Relaxed crystal structures

SrAu2GeSe4 (I222), relaxed in r2SCAN+rVV10:
{"group": "I222", "cell": {"a": 6.666, "b": 7.751, "c": 8.175}, "sites": [["Sr", "2a", 0, 0, 0], ["Au", "4h", 0.5, 0.3103, 0], ["Ge", "2d", 0, 0.5, 0], ["Se", "8k", 0.2009, 0.3219, 0.1726]]}

Ag2MgGeSe4 (Pc), relaxed in r2SCAN+rVV10:
{"group": "Pc", "cell": {"a": 6.862, "b": 7.126, "c": 10.771, "beta": 129.37}, "sites": [["Ag", "2a", 0, 0.1504, 0], ["Ag", "2a", 0.2307, 0.3233, 0.7518], ["Mg", "2a", 0.7336, 0.3167, 0.2406], ["Ge", "2a", 0.4925, 0.1792, 0.496], ["Se", "2a", 0.1457, 0.1889, 0.4941], ["Se", "2a", 0.3799, 0.3289, 0.2623], ["Se", "2a", 0.6116, 0.1325, 0.997], ["Se", "2a", 0.8329, 0.3361, 0.7317]]}

Cu2BeGeS4 (I-4), relaxed in r2SCAN+rVV10:
{"group": "I-4", "cell": {"a": 5.19, "c": 10.065}, "sites": [["Cu", "2a", 0, 0, 0], ["Cu", "2c", 0, 0.5, 0.25], ["Be", "2b", 0, 0, 0.5], ["Ge", "2d", 0, 0.5, 0.75], ["S", "8g", 0.2339, 0.2391, 0.6192]]}
